Relaxed structures: Pnma GdScO3(001) on F-43m CdS(110)

1 cell of GdScO3(001) on 2 of CdS(110), with [100] along [001]; the film is strained by +4.8% and +2.1% in the plane and −2.4% along its normal. The learned potential PET-MAD placed the film on the substrate, for up to three pairs of terminations. DFT then relaxed up to 6 Å on each side of the interface, with the rest of the substrate held and the rest of the film rigid, and the same atoms of each slab alone.

The interface (22 Cd, 14 Gd, 42 O, 22 S and 14 Sc atoms), relaxed in r2SCAN+rVV10:
114
Lattice="0 5.862 0 -8.2902 0 0 0 0 53.76" pbc="T T F"
S -6.21 1.59 6.993
S -2.065 1.59 6.993
Cd -8.283 0.443 7.641
Cd -4.138 0.443 7.641
Cd -6.213 2.965 9.09
Cd -2.067 2.965 9.09
S -8.285 4.418 9.259
S -4.14 4.418 9.259
S -6.214 1.511 11.23
S -2.069 1.511 11.23
Cd -8.287 0.048 11.324
Cd -4.142 0.048 11.324
Cd -6.218 2.931 13.335
Cd -2.072 2.931 13.335
S -4.145 4.396 13.335
S 0 4.396 13.335
Cd -4.145 0 15.407
Cd 0 0 15.407
S -6.218 1.466 15.407
S -2.072 1.466 15.407
Cd -6.218 2.931 17.48
Cd -2.072 2.931 17.48
S -4.145 4.396 17.48
S 0 4.396 17.48
Cd -4.145 0 19.552
Cd 0 0 19.552
S -6.218 1.466 19.552
S -2.072 1.466 19.552
Cd -6.218 2.931 21.625
Cd -2.072 2.931 21.625
S -4.145 4.396 21.625
S 0 4.396 21.625
Cd -8.262 0.105 23.616
S -6.172 1.508 23.724
S -2.104 1.46 23.687
Cd -4.162 5.829 23.704
S -8.268 4.372 25.571
Cd -2.043 2.963 25.731
S -4.142 4.408 25.82
Cd -6.221 2.947 25.851
Cd -4.11 0.298 27.615
Cd -0.133 5.665 27.68
S -6.435 1.434 27.862
S -1.975 1.688 27.884
O -1.191 4.548 29.251
O -6.297 4.264 29.454
O -3.986 5.808 29.779
Gd -8.038 3.05 30.012
Sc -1.913 0.281 30.245
Sc -6.104 0.22 30.267
Gd -4.152 3.63 30.367
O -8.128 0.744 30.788
O -2.543 2.123 31.201
O -5.534 2.061 31.256
O -5.496 5.041 31.924
O -2.417 5.082 31.886
O -8.146 3.616 32.167
Gd -3.981 0.746 32.684
Sc -1.935 3.268 32.822
Sc -6.107 3.261 32.885
Gd -8.186 5.831 32.996
O -4.025 2.974 33.491
O -6.715 1.538 33.909
O -1.393 1.507 33.864
O -1.361 4.418 34.482
O -6.702 4.481 34.452
O -4.017 0.016 34.825
Gd -8.185 2.905 35.354
Sc -6.107 0.352 35.504
Sc -1.961 0.352 35.505
Gd -4.034 3.663 35.653
O -8.204 0.683 36.182
O -2.569 2.145 36.527
O -5.519 2.084 36.558
O -5.519 5.016 37.11
O -2.568 5.077 37.142
O -8.204 3.613 37.487
Gd -4.031 0.733 38.016
Sc -6.109 3.283 38.164
Sc -1.964 3.285 38.163
Gd -8.184 5.835 38.313
O -4.017 2.948 38.843
O -1.363 1.487 39.185
O -6.702 1.551 39.218
O -1.361 4.418 39.803
O -6.702 4.481 39.772
O -4.017 0.016 40.145
Gd -8.185 2.905 40.674
Sc -6.107 0.352 40.824
Sc -1.961 0.352 40.826
Gd -4.034 3.663 40.973
O -8.204 0.683 41.502
O -2.569 2.145 41.847
O -5.519 2.084 41.879
O -5.469 5.032 42.417
O -2.6 5.056 42.436
O -8.186 3.631 42.771
Gd -4.04 0.744 43.311
Sc -6.133 3.323 43.448
Sc -1.954 3.326 43.45
Gd -8.2 5.822 43.669
O -4.045 2.921 44.113
O -6.683 1.524 44.377
O -1.445 1.506 44.36
O -6.725 4.528 45.052
O -1.36 4.521 45.056
O -4.051 5.837 45.712
Gd -8.182 2.943 45.957
Sc -6.168 0.604 46.072
Sc -1.924 0.606 46.078
Gd -4.048 3.484 46.167
O -8.195 0.742 46.52
O -5.867 2.445 46.812
O -2.232 2.443 46.815

The strained slab of Pnma GdScO3(001) alone (14 Gd, 42 O and 14 Sc atoms), relaxed in r2SCAN+rVV10:
70
Lattice="0 5.862 0 -8.2902 0 0 0 0 30.72" pbc="T T F"
O -6.344 4.175 6.668
O -1.729 4.174 6.673
O -4.034 0.021 7.045
Gd -8.181 3.1 7.319
Sc -6.067 0.143 7.443
Sc -2.002 0.142 7.444
Gd -4.042 3.648 7.498
O -8.181 0.73 7.777
O -5.545 2.071 8.431
O -2.536 2.072 8.429
O -5.61 5.091 9.148
O -2.44 5.101 9.163
O -8.183 3.632 9.402
Gd -4.032 0.763 9.848
Sc -6.097 3.267 10.058
Sc -1.983 3.261 10.058
Gd -8.186 5.843 10.187
O -4.042 2.988 10.69
O -1.367 1.532 11.08
O -6.724 1.552 11.092
O -6.711 4.502 11.649
O -1.37 4.439 11.68
O -4.026 0.036 12.022
Gd -8.194 2.925 12.551
Sc -6.117 0.372 12.701
Sc -1.97 0.372 12.702
Gd -4.043 3.684 12.85
O -8.213 0.703 13.379
O -2.578 2.165 13.724
O -5.528 2.105 13.756
O -5.528 5.036 14.307
O -2.578 5.098 14.339
O -8.213 3.633 14.684
Gd -4.04 0.753 15.213
Sc -6.118 3.303 15.361
Sc -1.973 3.306 15.36
Gd -8.193 5.856 15.51
O -4.026 2.969 16.04
O -1.372 1.508 16.383
O -6.711 1.572 16.415
O -1.37 4.439 17
O -6.711 4.502 16.969
O -4.026 0.036 17.343
Gd -8.194 2.925 17.872
Sc -6.117 0.372 18.021
Sc -1.97 0.372 18.023
Gd -4.043 3.684 18.171
O -8.213 0.703 18.7
O -2.578 2.165 19.044
O -5.528 2.105 19.076
O -5.478 5.053 19.614
O -2.609 5.077 19.633
O -8.195 3.651 19.968
Gd -4.049 0.764 20.508
Sc -6.142 3.343 20.645
Sc -1.963 3.346 20.648
Gd -8.209 5.843 20.866
O -4.054 2.941 21.31
O -6.691 1.545 21.574
O -1.454 1.526 21.558
O -6.734 4.548 22.249
O -1.369 4.541 22.253
O -4.06 5.857 22.909
Gd -8.191 2.964 23.154
Sc -6.178 0.624 23.269
Sc -1.933 0.627 23.276
Gd -4.057 3.505 23.364
O -8.204 0.763 23.717
O -5.876 2.465 24.009
O -2.241 2.463 24.012
